Relaxed structures from a DFT study of S at the (10-11)[1-210] symmetric tilt grain boundary in hcp Ru

They can include metastable forms and reference structures, such as a clean host or a free molecule. Learned potentials proposed many of the starting structures, and made any amorphous part.

A periodic cell (139 Ru and 1 S atoms), relaxed in r2SCAN with the first 20 atoms held:
140
Lattice="6.7603 -4.8633 0 6.7603 4.8633 0 0 0 28.8611" pbc="T T T"
Ru 6.084 -2.667 0
Ru 8.788 -2.667 0
Ru 2.028 -0.428 0
Ru 4.732 -0.428 0
Ru 7.436 -0.428 0
Ru 10.14 -0.428 0
Ru 12.844 -0.428 0
Ru 4.732 2.196 0
Ru 7.436 2.196 0
Ru 10.14 2.196 0
Ru 7.436 -4.095 1.885
Ru 3.38 0.768 1.885
Ru 6.084 0.768 1.885
Ru 8.788 0.768 1.885
Ru 11.492 0.768 1.885
Ru 7.436 -4.095 26.977
Ru 3.38 0.768 26.977
Ru 6.084 0.768 26.977
Ru 8.788 0.768 26.977
Ru 11.492 0.768 26.977
Ru 4.73 -1.518 2.28
Ru 7.434 -1.517 2.281
Ru 10.139 -1.518 2.28
Ru 6.082 3.345 2.279
Ru 8.787 3.344 2.279
Ru 6.082 -3.009 3.978
Ru 8.788 -3.008 3.977
Ru 4.731 1.855 3.98
Ru 7.435 1.856 3.981
Ru 10.14 1.855 3.98
Ru 0.675 -0.389 4.302
Ru 3.378 -0.391 4.3
Ru 6.083 -0.391 4.3
Ru 8.787 -0.391 4.3
Ru 11.491 -0.391 4.3
Ru 4.73 -1.878 6.024
Ru 7.435 -1.88 6.023
Ru 10.139 -1.878 6.024
Ru 6.082 2.986 6.021
Ru 8.787 2.985 6.021
Ru 6.081 -4.12 6.367
Ru 2.026 0.743 6.365
Ru 4.729 0.742 6.372
Ru 7.433 0.742 6.371
Ru 10.138 0.743 6.372
Ru 3.375 -0.751 8.08
Ru 6.082 -0.752 8.075
Ru 8.787 -0.753 8.074
Ru 11.493 -0.749 8.08
Ru 7.435 4.114 8.072
Ru 4.73 -2.992 8.421
Ru 7.432 -2.993 8.425
Ru 3.376 1.871 8.422
Ru 6.083 1.868 8.418
Ru 8.784 1.867 8.416
Ru 2.017 0.384 10.145
Ru 4.733 0.384 10.135
Ru 7.435 0.378 10.14
Ru 10.133 0.38 10.136
Ru 12.846 0.383 10.142
Ru 3.361 -1.853 10.48
Ru 6.093 -1.872 10.471
Ru 8.775 -1.874 10.473
Ru 4.737 3.005 10.473
Ru 7.433 2.994 10.466
Ru 4.724 -3.355 12.141
Ru 3.383 1.504 12.154
Ru 6.079 1.508 12.156
Ru 8.786 1.511 12.16
Ru 7.443 -3.386 12.274
Ru 2.079 -0.789 12.523
Ru 4.738 -0.771 12.53
Ru 10.127 -0.769 12.534
Ru 6.048 4.071 12.522
Ru 7.435 -0.78 12.562
S 7.102 -4.441 14.432
Ru 3.365 -2.185 14.431
Ru 6.094 -2.182 14.43
Ru 8.779 -2.167 14.43
Ru 3.404 0.421 14.431
Ru 6.061 0.417 14.431
Ru 8.787 0.42 14.431
Ru 11.452 0.42 14.431
Ru 4.733 2.675 14.431
Ru 7.445 2.659 14.43
Ru 2.079 -0.788 16.338
Ru 4.738 -0.772 16.331
Ru 7.435 -0.78 16.299
Ru 10.127 -0.77 16.327
Ru 6.049 4.071 16.339
Ru 7.443 -3.384 16.588
Ru 4.724 -3.354 16.72
Ru 3.383 1.505 16.707
Ru 6.08 1.509 16.705
Ru 8.786 1.511 16.701
Ru 3.361 -1.853 18.381
Ru 6.093 -1.872 18.391
Ru 8.776 -1.873 18.389
Ru 4.737 3.005 18.388
Ru 7.434 2.995 18.395
Ru 2.017 0.384 18.716
Ru 4.733 0.384 18.726
Ru 7.434 0.378 18.721
Ru 10.133 0.381 18.725
Ru 12.847 0.383 18.719
Ru 4.731 -2.992 20.441
Ru 7.433 -2.994 20.437
Ru 3.376 1.871 20.439
Ru 6.083 1.867 20.444
Ru 8.784 1.866 20.446
Ru 3.375 -0.751 20.781
Ru 6.082 -0.752 20.787
Ru 8.787 -0.753 20.787
Ru 11.492 -0.749 20.781
Ru 7.436 4.113 20.79
Ru 6.082 -4.12 22.494
Ru 2.027 0.743 22.496
Ru 4.73 0.743 22.49
Ru 7.434 0.742 22.49
Ru 10.139 0.743 22.489
Ru 4.73 -1.877 22.837
Ru 7.435 -1.879 22.839
Ru 10.139 -1.878 22.837
Ru 6.083 2.986 22.841
Ru 8.787 2.986 22.841
Ru 0.675 -0.388 24.561
Ru 3.379 -0.39 24.562
Ru 6.083 -0.391 24.562
Ru 8.787 -0.392 24.562
Ru 11.491 -0.39 24.562
Ru 6.082 -3.008 24.883
Ru 8.788 -3.008 24.884
Ru 4.732 1.855 24.882
Ru 7.435 1.856 24.881
Ru 10.139 1.855 24.881
Ru 4.73 -1.519 26.582
Ru 7.434 -1.518 26.581
Ru 10.139 -1.519 26.581
Ru 6.082 3.344 26.583
Ru 8.787 3.343 26.583

A periodic cell (139 Ru and 1 S atoms), relaxed in r2SCAN with the first 20 atoms held:
140
Lattice="6.7603 -4.8633 0 6.7603 4.8633 0 0 0 28.8611" pbc="T T T"
Ru 6.084 -2.667 0
Ru 8.788 -2.667 0
Ru 2.028 -0.428 0
Ru 4.732 -0.428 0
Ru 7.436 -0.428 0
Ru 10.14 -0.428 0
Ru 12.844 -0.428 0
Ru 4.732 2.196 0
Ru 7.436 2.196 0
Ru 10.14 2.196 0
Ru 7.436 -4.095 1.885
Ru 3.38 0.768 1.885
Ru 6.084 0.768 1.885
Ru 8.788 0.768 1.885
Ru 11.492 0.768 1.885
Ru 7.436 -4.095 26.977
Ru 3.38 0.768 26.977
Ru 6.084 0.768 26.977
Ru 8.788 0.768 26.977
Ru 11.492 0.768 26.977
Ru 4.73 -1.52 2.276
Ru 7.435 -1.522 2.277
Ru 10.139 -1.52 2.276
Ru 6.083 3.343 2.276
Ru 8.786 3.342 2.277
Ru 6.083 -3.015 3.97
Ru 8.788 -3.015 3.972
Ru 4.733 1.847 3.976
Ru 7.436 1.85 3.976
Ru 10.138 1.849 3.976
Ru 0.676 -0.4 4.295
Ru 3.378 -0.397 4.296
Ru 6.084 -0.4 4.296
Ru 8.787 -0.4 4.298
Ru 11.491 -0.398 4.296
Ru 4.731 -1.89 6.011
Ru 7.434 -1.893 6.018
Ru 10.142 -1.889 6.016
Ru 6.08 2.974 6.011
Ru 8.79 2.976 6.014
Ru 6.081 -4.129 6.356
Ru 2.027 0.736 6.356
Ru 4.731 0.729 6.362
Ru 7.435 0.723 6.366
Ru 10.14 0.73 6.361
Ru 3.368 -0.756 8.087
Ru 6.087 -0.768 8.061
Ru 8.785 -0.772 8.062
Ru 11.506 -0.756 8.083
Ru 7.432 4.088 8.062
Ru 4.728 -3.004 8.405
Ru 7.428 -3.014 8.416
Ru 6.085 1.848 8.409
Ru 8.782 1.845 8.413
Ru 3.381 1.86 8.406
Ru 2.025 0.33 10.086
Ru 4.74 0.363 10.13
Ru 7.429 0.351 10.142
Ru 10.138 0.362 10.13
Ru 12.843 0.356 10.12
Ru 3.38 -1.89 10.449
Ru 6.078 -1.882 10.44
Ru 8.77 -1.884 10.437
Ru 4.743 2.982 10.448
Ru 7.428 2.983 10.458
Ru 4.719 -3.38 12.13
Ru 3.431 1.458 12.104
Ru 8.815 1.487 12.145
Ru 6.084 1.494 12.157
S 7.965 -3.036 12.52
Ru 4.744 -0.815 12.547
Ru 10.144 -0.782 12.536
Ru 6.057 4.016 12.544
Ru 2.04 -0.858 12.551
Ru 7.427 -0.794 12.561
Ru 7.412 -4.386 14.32
Ru 3.376 0.415 14.423
Ru 6.08 0.428 14.433
Ru 8.789 0.442 14.437
Ru 11.49 0.42 14.41
Ru 7.419 2.689 14.403
Ru 3.385 -2.195 14.458
Ru 4.742 2.664 14.47
Ru 6.03 -2.154 14.559
Ru 8.804 -2.156 14.562
Ru 2.011 -0.734 16.307
Ru 4.717 -0.748 16.324
Ru 7.433 -0.739 16.338
Ru 10.15 -0.73 16.345
Ru 6.086 4.124 16.308
Ru 4.734 -3.334 16.704
Ru 7.43 -3.34 16.691
Ru 3.371 1.528 16.703
Ru 6.08 1.544 16.715
Ru 8.788 1.542 16.718
Ru 3.376 -1.843 18.405
Ru 6.084 -1.848 18.408
Ru 8.784 -1.845 18.409
Ru 4.727 3.018 18.405
Ru 7.433 3.019 18.406
Ru 2.023 0.398 18.729
Ru 4.733 0.399 18.733
Ru 7.431 0.403 18.738
Ru 10.134 0.4 18.736
Ru 12.841 0.399 18.732
Ru 4.729 -2.98 20.449
Ru 7.434 -2.98 20.449
Ru 3.377 1.883 20.448
Ru 6.082 1.887 20.453
Ru 8.784 1.887 20.452
Ru 3.377 -0.736 20.793
Ru 6.081 -0.735 20.797
Ru 8.787 -0.736 20.797
Ru 11.491 -0.736 20.795
Ru 7.434 4.127 20.794
Ru 6.082 -4.108 22.5
Ru 2.026 0.755 22.499
Ru 4.73 0.754 22.499
Ru 7.434 0.754 22.5
Ru 10.138 0.755 22.5
Ru 4.731 -1.866 22.846
Ru 7.435 -1.867 22.846
Ru 10.139 -1.867 22.845
Ru 6.083 2.997 22.847
Ru 8.787 2.998 22.847
Ru 0.675 -0.383 24.566
Ru 3.379 -0.384 24.566
Ru 6.083 -0.383 24.566
Ru 8.787 -0.384 24.566
Ru 11.49 -0.384 24.566
Ru 6.083 -3.002 24.887
Ru 8.788 -3.002 24.887
Ru 4.731 1.862 24.887
Ru 7.435 1.862 24.887
Ru 10.139 1.862 24.887
Ru 4.73 -1.516 26.584
Ru 7.435 -1.516 26.584
Ru 10.139 -1.517 26.585
Ru 6.082 3.348 26.584
Ru 8.787 3.347 26.585

A periodic cell (139 Ru and 1 S atoms), relaxed in r2SCAN with the first 20 atoms held:
140
Lattice="6.7603 -4.8633 0 6.7603 4.8633 0 0 0 28.8611" pbc="T T T"
Ru 6.084 -2.667 0
Ru 8.788 -2.667 0
Ru 2.028 -0.428 0
Ru 4.732 -0.428 0
Ru 7.436 -0.428 0
Ru 10.14 -0.428 0
Ru 12.844 -0.428 0
Ru 4.732 2.196 0
Ru 7.436 2.196 0
Ru 10.14 2.196 0
Ru 7.436 -4.095 1.885
Ru 3.38 0.768 1.885
Ru 6.084 0.768 1.885
Ru 8.788 0.768 1.885
Ru 11.492 0.768 1.885
Ru 7.436 -4.095 26.977
Ru 3.38 0.768 26.977
Ru 6.084 0.768 26.977
Ru 8.788 0.768 26.977
Ru 11.492 0.768 26.977
Ru 4.73 -1.516 2.276
Ru 7.435 -1.515 2.279
Ru 10.139 -1.516 2.276
Ru 6.082 3.347 2.276
Ru 8.787 3.347 2.276
Ru 6.082 -3.003 3.973
Ru 8.789 -3.003 3.973
Ru 4.731 1.86 3.975
Ru 7.435 1.861 3.975
Ru 10.139 1.861 3.975
Ru 0.674 -0.383 4.297
Ru 3.379 -0.384 4.295
Ru 6.081 -0.385 4.294
Ru 8.788 -0.385 4.294
Ru 11.491 -0.384 4.295
Ru 4.729 -1.872 6.021
Ru 7.435 -1.868 6.011
Ru 10.141 -1.872 6.021
Ru 6.08 2.994 6.013
Ru 8.789 2.994 6.013
Ru 6.084 -4.111 6.356
Ru 7.434 0.749 6.365
Ru 2.024 0.753 6.356
Ru 4.728 0.751 6.36
Ru 10.139 0.751 6.36
Ru 3.376 -0.741 8.064
Ru 6.081 -0.737 8.054
Ru 8.787 -0.737 8.055
Ru 11.493 -0.741 8.064
Ru 7.434 4.12 8.064
Ru 4.742 -2.972 8.428
Ru 7.433 -2.991 8.41
Ru 3.365 1.891 8.428
Ru 6.086 1.878 8.406
Ru 8.781 1.878 8.406
Ru 2.02 0.394 10.129
Ru 4.737 0.392 10.135
Ru 7.433 0.417 10.142
Ru 10.13 0.391 10.135
Ru 12.847 0.394 10.129
Ru 3.377 -1.855 10.443
Ru 6.065 -1.851 10.429
Ru 8.8 -1.85 10.429
Ru 4.729 3.009 10.444
Ru 7.433 2.999 10.457
Ru 7.433 -3.363 12.15
Ru 6.078 1.539 12.123
Ru 8.79 1.54 12.123
Ru 4.727 -3.347 12.15
Ru 3.38 1.516 12.15
Ru 2.05 -0.769 12.545
Ru 4.68 -0.782 12.516
Ru 10.183 -0.781 12.516
Ru 6.055 4.093 12.545
S 7.441 -1.175 13.04
Ru 0.673 0.364 14.435
Ru 3.394 0.379 14.434
Ru 6.105 0.375 14.385
Ru 8.763 0.377 14.389
Ru 11.473 0.379 14.433
Ru 7.434 2.629 14.438
Ru 6.032 -2.274 14.534
Ru 8.836 -2.274 14.539
Ru 3.37 -2.24 14.455
Ru 4.739 2.622 14.454
Ru 2.022 -0.791 16.324
Ru 4.732 -0.784 16.331
Ru 7.432 -0.785 16.33
Ru 10.135 -0.784 16.332
Ru 6.084 4.073 16.325
Ru 4.725 -3.374 16.718
Ru 7.435 -3.38 16.714
Ru 3.384 1.489 16.719
Ru 6.08 1.495 16.69
Ru 8.788 1.495 16.692
Ru 3.379 -1.883 18.41
Ru 6.082 -1.884 18.416
Ru 8.786 -1.884 18.417
Ru 4.729 2.98 18.41
Ru 7.434 2.968 18.399
Ru 2.026 0.36 18.735
Ru 4.732 0.362 18.737
Ru 7.434 0.36 18.729
Ru 10.136 0.363 18.737
Ru 12.841 0.36 18.735
Ru 4.731 -3.01 20.451
Ru 7.434 -3.012 20.451
Ru 3.376 1.854 20.451
Ru 6.084 1.851 20.452
Ru 8.784 1.852 20.451
Ru 3.379 -0.767 20.797
Ru 6.084 -0.765 20.798
Ru 8.785 -0.765 20.799
Ru 11.49 -0.767 20.797
Ru 7.434 4.095 20.794
Ru 6.082 -4.132 22.5
Ru 2.027 0.731 22.5
Ru 4.731 0.732 22.501
Ru 7.435 0.732 22.501
Ru 10.138 0.733 22.501
Ru 4.731 -1.889 22.848
Ru 7.435 -1.889 22.848
Ru 10.14 -1.889 22.848
Ru 6.083 2.975 22.847
Ru 8.787 2.975 22.847
Ru 0.675 -0.398 24.567
Ru 3.379 -0.397 24.566
Ru 6.083 -0.398 24.566
Ru 8.787 -0.398 24.567
Ru 11.491 -0.398 24.566
Ru 6.083 -3.015 24.887
Ru 8.788 -3.015 24.888
Ru 4.731 1.849 24.888
Ru 7.436 1.849 24.889
Ru 10.14 1.849 24.888
Ru 4.731 -1.521 26.585
Ru 7.435 -1.521 26.585
Ru 10.139 -1.521 26.585
Ru 6.083 3.342 26.586
Ru 8.787 3.342 26.586

A periodic cell (139 Ru and 1 S atoms), relaxed in r2SCAN with the first 20 atoms held:
140
Lattice="6.7603 -4.8633 0 6.7603 4.8633 0 0 0 28.8611" pbc="T T T"
Ru 6.084 -2.667 0
Ru 8.788 -2.667 0
Ru 2.028 -0.428 0
Ru 4.732 -0.428 0
Ru 7.436 -0.428 0
Ru 10.14 -0.428 0
Ru 12.844 -0.428 0
Ru 4.732 2.196 0
Ru 7.436 2.196 0
Ru 10.14 2.196 0
Ru 7.436 -4.095 1.885
Ru 3.38 0.768 1.885
Ru 6.084 0.768 1.885
Ru 8.788 0.768 1.885
Ru 11.492 0.768 1.885
Ru 7.436 -4.095 26.977
Ru 3.38 0.768 26.977
Ru 6.084 0.768 26.977
Ru 8.788 0.768 26.977
Ru 11.492 0.768 26.977
Ru 4.731 -1.516 2.273
Ru 7.434 -1.516 2.273
Ru 10.138 -1.516 2.273
Ru 6.083 3.347 2.274
Ru 8.787 3.347 2.273
Ru 6.083 -3.001 3.971
Ru 8.788 -3.002 3.968
Ru 4.731 1.862 3.968
Ru 7.436 1.862 3.969
Ru 10.139 1.861 3.968
Ru 0.674 -0.384 4.291
Ru 3.379 -0.384 4.289
Ru 6.083 -0.384 4.289
Ru 8.787 -0.384 4.289
Ru 11.492 -0.384 4.29
Ru 4.731 -1.868 6.004
Ru 7.435 -1.868 6.004
Ru 10.141 -1.868 6.007
Ru 6.083 2.995 6.01
Ru 8.786 2.995 6.007
Ru 6.082 -4.113 6.354
Ru 2.026 0.754 6.351
Ru 4.732 0.754 6.352
Ru 7.433 0.754 6.352
Ru 10.139 0.754 6.351
Ru 3.378 -0.736 8.05
Ru 8.787 -0.735 8.05
Ru 6.083 -0.742 8.058
Ru 11.487 -0.736 8.053
Ru 7.438 4.127 8.053
Ru 4.728 -2.975 8.394
Ru 7.436 -2.976 8.394
Ru 3.376 1.883 8.398
Ru 6.082 1.877 8.405
Ru 8.787 1.883 8.398
Ru 2.023 0.406 10.124
Ru 4.728 0.396 10.114
Ru 7.436 0.396 10.114
Ru 10.141 0.407 10.124
Ru 12.842 0.39 10.114
Ru 3.367 -1.845 10.43
Ru 6.081 -1.848 10.44
Ru 8.796 -1.845 10.43
Ru 4.729 3.015 10.44
Ru 7.434 3.015 10.439
Ru 4.723 -3.343 12.099
Ru 7.442 -3.343 12.099
Ru 3.375 1.536 12.15
Ru 6.082 1.521 12.133
Ru 8.789 1.536 12.149
Ru 2.019 -0.759 12.542
Ru 10.143 -0.759 12.542
Ru 4.734 -0.73 12.48
Ru 7.429 -0.73 12.48
Ru 6.081 4.114 12.534
Ru 3.309 -2.193 14.376
Ru 8.855 -2.193 14.376
Ru 3.395 0.403 14.42
Ru 6.081 0.409 14.404
Ru 8.767 0.403 14.42
Ru 0.661 0.474 14.418
Ru 11.5 0.474 14.419
Ru 4.707 2.656 14.415
Ru 7.456 2.658 14.416
S 6.08 -2.42 15.139
Ru 2.024 -0.778 16.307
Ru 4.713 -0.761 16.348
Ru 7.448 -0.762 16.348
Ru 10.138 -0.778 16.307
Ru 6.08 4.072 16.304
Ru 3.374 1.513 16.707
Ru 6.082 1.5 16.71
Ru 8.788 1.514 16.708
Ru 7.457 -3.392 16.784
Ru 11.465 1.47 16.785
Ru 3.372 -1.869 18.43
Ru 6.081 -1.857 18.441
Ru 8.79 -1.87 18.43
Ru 4.726 2.993 18.412
Ru 7.436 2.993 18.412
Ru 4.726 0.382 18.74
Ru 7.437 0.381 18.74
Ru 12.842 0.365 18.749
Ru 2.04 0.369 18.757
Ru 10.123 0.369 18.758
Ru 4.727 -3 20.465
Ru 7.436 -3 20.466
Ru 3.381 1.868 20.463
Ru 6.082 1.863 20.455
Ru 8.782 1.868 20.463
Ru 3.379 -0.753 20.811
Ru 6.082 -0.757 20.809
Ru 8.786 -0.753 20.811
Ru 11.49 -0.757 20.807
Ru 7.435 4.106 20.807
Ru 6.083 -4.124 22.507
Ru 2.026 0.74 22.51
Ru 4.732 0.74 22.509
Ru 7.432 0.74 22.509
Ru 10.139 0.74 22.51
Ru 4.732 -1.881 22.856
Ru 7.434 -1.881 22.856
Ru 10.138 -1.881 22.855
Ru 6.083 2.984 22.854
Ru 8.789 2.982 22.855
Ru 0.676 -0.393 24.571
Ru 3.38 -0.393 24.572
Ru 6.083 -0.393 24.572
Ru 8.786 -0.393 24.572
Ru 11.491 -0.393 24.571
Ru 6.083 -3.011 24.893
Ru 8.788 -3.01 24.893
Ru 4.732 1.853 24.893
Ru 7.435 1.854 24.893
Ru 10.139 1.853 24.893
Ru 4.73 -1.52 26.589
Ru 7.435 -1.52 26.589
Ru 10.139 -1.52 26.588
Ru 6.083 3.343 26.589
Ru 8.787 3.344 26.588

A periodic cell (140 Ru and 1 S atoms), relaxed in r2SCAN with the first 20 atoms held:
141
Lattice="6.7603 -4.8633 0 6.7603 4.8633 0 0 0 28.8611" pbc="T T T"
Ru 6.084 -2.667 0
Ru 8.788 -2.667 0
Ru 2.028 -0.428 0
Ru 4.732 -0.428 0
Ru 7.436 -0.428 0
Ru 10.14 -0.428 0
Ru 12.844 -0.428 0
Ru 4.732 2.196 0
Ru 7.436 2.196 0
Ru 10.14 2.196 0
Ru 7.436 -4.095 1.885
Ru 3.38 0.768 1.885
Ru 6.084 0.768 1.885
Ru 8.788 0.768 1.885
Ru 11.492 0.768 1.885
Ru 7.436 -4.095 26.977
Ru 3.38 0.768 26.977
Ru 6.084 0.768 26.977
Ru 8.788 0.768 26.977
Ru 11.492 0.768 26.977
Ru 4.731 -1.521 2.265
Ru 7.435 -1.52 2.265
Ru 10.138 -1.519 2.264
Ru 6.083 3.343 2.264
Ru 8.787 3.344 2.264
Ru 6.083 -3.012 3.955
Ru 8.788 -3.011 3.955
Ru 4.732 1.852 3.954
Ru 7.435 1.853 3.954
Ru 10.139 1.852 3.955
Ru 0.675 -0.394 4.277
Ru 3.381 -0.394 4.277
Ru 6.083 -0.397 4.277
Ru 8.785 -0.394 4.277
Ru 11.491 -0.394 4.277
Ru 4.732 -1.887 5.988
Ru 7.433 -1.887 5.988
Ru 10.138 -1.883 5.982
Ru 6.082 2.982 5.984
Ru 8.788 2.98 5.981
Ru 6.082 -4.129 6.33
Ru 2.027 0.737 6.328
Ru 4.733 0.738 6.33
Ru 7.431 0.738 6.33
Ru 10.137 0.737 6.328
Ru 3.38 -0.756 8.016
Ru 6.082 -0.75 8.023
Ru 8.784 -0.756 8.016
Ru 11.49 -0.761 8.029
Ru 7.434 4.102 8.03
Ru 4.731 -3.004 8.375
Ru 7.431 -3.004 8.375
Ru 3.383 1.866 8.361
Ru 6.081 1.87 8.376
Ru 8.78 1.865 8.361
Ru 12.842 0.342 10.072
Ru 2.051 0.359 10.05
Ru 4.721 0.384 10.076
Ru 7.442 0.385 10.076
Ru 10.112 0.359 10.05
Ru 3.367 -1.877 10.383
Ru 6.081 -1.861 10.363
Ru 8.795 -1.877 10.382
Ru 4.727 2.984 10.429
Ru 7.434 2.984 10.429
Ru 7.535 -3.472 12.039
Ru 11.388 1.39 12.039
Ru 3.354 1.536 12.132
Ru 6.081 1.513 12.148
Ru 8.809 1.535 12.132
Ru 4.619 -0.705 12.425
Ru 7.541 -0.705 12.427
Ru 2.034 -0.8 12.556
Ru 10.126 -0.8 12.556
Ru 6.08 4.052 12.556
S 6.08 -2.213 13.04
Ru 3.382 0.404 14.438
Ru 8.779 0.405 14.438
Ru 4.736 2.63 14.444
Ru 7.424 2.629 14.444
Ru 3.364 -2.214 14.505
Ru 8.796 -2.215 14.507
Ru 0.672 0.409 14.453
Ru 6.08 0.363 14.454
Ru 11.488 0.408 14.453
Ru 6.081 -2.217 15.109
Ru 2.025 -0.755 16.342
Ru 10.136 -0.755 16.342
Ru 6.08 4.091 16.346
Ru 4.649 -0.702 16.456
Ru 7.511 -0.702 16.456
Ru 3.357 1.541 16.737
Ru 6.081 1.522 16.735
Ru 8.806 1.541 16.738
Ru 7.496 -3.39 16.803
Ru 11.427 1.472 16.804
Ru 4.728 3.001 18.446
Ru 7.434 3.002 18.446
Ru 3.374 -1.862 18.477
Ru 6.081 -1.856 18.462
Ru 8.789 -1.863 18.477
Ru 2.042 0.376 18.797
Ru 4.729 0.391 18.793
Ru 7.434 0.392 18.793
Ru 10.121 0.376 18.797
Ru 12.841 0.375 18.781
Ru 4.731 -2.991 20.489
Ru 7.432 -2.991 20.488
Ru 3.382 1.875 20.499
Ru 6.081 1.884 20.491
Ru 8.781 1.875 20.498
Ru 3.381 -0.746 20.845
Ru 6.082 -0.742 20.835
Ru 8.784 -0.747 20.845
Ru 11.49 -0.747 20.832
Ru 7.435 4.116 20.833
Ru 6.082 -4.119 22.529
Ru 2.027 0.747 22.531
Ru 4.733 0.75 22.534
Ru 7.432 0.75 22.534
Ru 10.138 0.747 22.532
Ru 4.732 -1.876 22.875
Ru 7.434 -1.875 22.875
Ru 10.139 -1.874 22.88
Ru 6.083 2.991 22.879
Ru 8.787 2.989 22.879
Ru 0.676 -0.388 24.586
Ru 3.38 -0.388 24.585
Ru 6.083 -0.389 24.584
Ru 8.786 -0.388 24.585
Ru 11.491 -0.388 24.586
Ru 6.083 -3.007 24.907
Ru 8.787 -3.006 24.906
Ru 4.732 1.858 24.907
Ru 7.435 1.858 24.907
Ru 10.14 1.858 24.907
Ru 4.73 -1.519 26.597
Ru 7.435 -1.519 26.597
Ru 10.138 -1.519 26.597
Ru 6.083 3.344 26.597
Ru 8.787 3.345 26.597

A slab (140 Ru and 1 S atoms), relaxed in r2SCAN with the first 20 atoms held:
141
Lattice="6.7603 -4.8633 0 6.7603 4.8633 0 0 0 39.89" pbc="T T F"
Ru 7.432 -4.081 17.035
Ru 3.376 0.782 17.035
Ru 6.08 0.782 17.035
Ru 8.784 0.782 17.035
Ru 11.488 0.782 17.035
Ru 6.08 -2.662 18.92
Ru 8.784 -2.662 18.92
Ru 2.024 -0.418 18.92
Ru 4.728 -0.418 18.92
Ru 7.432 -0.418 18.92
Ru 10.136 -0.418 18.92
Ru 12.84 -0.418 18.92
Ru 4.728 2.201 18.92
Ru 7.432 2.201 18.92
Ru 10.136 2.201 18.92
Ru 7.432 -4.086 20.806
Ru 3.376 0.777 20.806
Ru 6.08 0.777 20.806
Ru 8.784 0.777 20.806
Ru 11.488 0.777 20.806
Ru 2.026 -0.715 6.503
Ru 4.73 -0.715 6.503
Ru 7.434 -0.715 6.503
Ru 10.138 -0.715 6.503
Ru 6.082 4.148 6.503
Ru 4.729 -3.372 6.783
Ru 7.433 -3.372 6.783
Ru 3.377 1.491 6.783
Ru 6.081 1.491 6.783
Ru 8.785 1.491 6.783
Ru 3.376 -1.838 8.44
Ru 6.081 -1.838 8.44
Ru 8.785 -1.838 8.44
Ru 4.728 3.026 8.44
Ru 7.433 3.026 8.44
Ru 2.023 0.4 8.765
Ru 4.728 0.4 8.765
Ru 7.432 0.399 8.765
Ru 10.136 0.399 8.765
Ru 12.84 0.399 8.765
Ru 4.728 -2.982 10.515
Ru 7.432 -2.982 10.515
Ru 3.376 1.881 10.515
Ru 6.08 1.881 10.515
Ru 8.784 1.881 10.515
Ru 3.377 -0.739 10.854
Ru 6.081 -0.739 10.854
Ru 8.785 -0.739 10.854
Ru 11.489 -0.739 10.854
Ru 7.433 4.125 10.854
Ru 6.081 -4.107 12.553
Ru 2.025 0.757 12.553
Ru 4.729 0.757 12.553
Ru 7.433 0.756 12.553
Ru 10.137 0.757 12.553
Ru 4.728 -1.863 12.904
Ru 7.433 -1.863 12.904
Ru 10.137 -1.863 12.904
Ru 6.081 3 12.904
Ru 8.785 3 12.904
Ru 0.672 -0.379 14.626
Ru 3.376 -0.379 14.626
Ru 6.08 -0.379 14.626
Ru 8.785 -0.379 14.626
Ru 11.489 -0.379 14.626
Ru 6.081 -2.995 14.942
Ru 8.785 -2.995 14.942
Ru 4.728 1.868 14.942
Ru 7.432 1.868 14.941
Ru 10.137 1.868 14.942
Ru 4.728 -1.507 16.642
Ru 7.432 -1.507 16.642
Ru 10.136 -1.507 16.642
Ru 6.08 3.357 16.642
Ru 8.784 3.356 16.642
Ru 4.728 -1.509 21.198
Ru 7.432 -1.509 21.198
Ru 10.136 -1.509 21.198
Ru 6.079 3.354 21.197
Ru 8.784 3.354 21.197
Ru 6.081 -2.999 22.897
Ru 8.785 -2.999 22.897
Ru 4.728 1.864 22.896
Ru 7.433 1.864 22.895
Ru 10.137 1.864 22.896
Ru 0.672 -0.382 23.217
Ru 3.376 -0.382 23.218
Ru 6.08 -0.382 23.217
Ru 8.785 -0.383 23.217
Ru 11.489 -0.382 23.218
Ru 4.728 -1.868 24.939
Ru 7.432 -1.871 24.936
Ru 10.137 -1.868 24.939
Ru 6.081 2.994 24.937
Ru 8.784 2.994 24.937
Ru 6.079 -4.111 25.282
Ru 7.432 0.75 25.283
Ru 2.025 0.752 25.282
Ru 4.729 0.751 25.283
Ru 10.136 0.751 25.283
Ru 3.378 -0.74 26.99
Ru 6.081 -0.742 26.994
Ru 8.785 -0.742 26.994
Ru 11.488 -0.74 26.99
Ru 7.433 4.124 26.986
Ru 4.728 -2.987 27.335
Ru 7.433 -2.98 27.334
Ru 3.376 1.877 27.335
Ru 6.083 1.875 27.334
Ru 8.783 1.875 27.334
Ru 2.02 0.385 29.038
Ru 4.727 0.383 29.035
Ru 7.433 0.386 29.043
Ru 10.138 0.383 29.035
Ru 12.845 0.385 29.038
Ru 3.372 -1.862 29.379
Ru 6.083 -1.865 29.392
Ru 8.782 -1.865 29.392
Ru 4.732 3.001 29.38
Ru 7.432 3.009 29.37
Ru 4.719 -3.346 31.107
Ru 7.432 -3.348 31.149
Ru 3.385 1.517 31.107
Ru 6.076 1.526 31.114
Ru 8.788 1.526 31.114
Ru 2.031 -0.714 31.441
Ru 7.432 -0.707 31.449
Ru 6.073 4.149 31.441
Ru 4.743 -0.713 31.454
Ru 10.122 -0.713 31.454
Ru 3.373 -2.242 33.104
Ru 4.732 2.622 33.104
Ru 7.433 2.623 33.085
Ru 6.079 -2.275 33.159
Ru 8.786 -2.277 33.158
Ru 0.672 0.339 33.402
Ru 3.375 0.412 33.38
Ru 6.012 0.422 33.439
Ru 8.853 0.422 33.44
Ru 11.49 0.411 33.38
S 7.433 -1.014 34.662
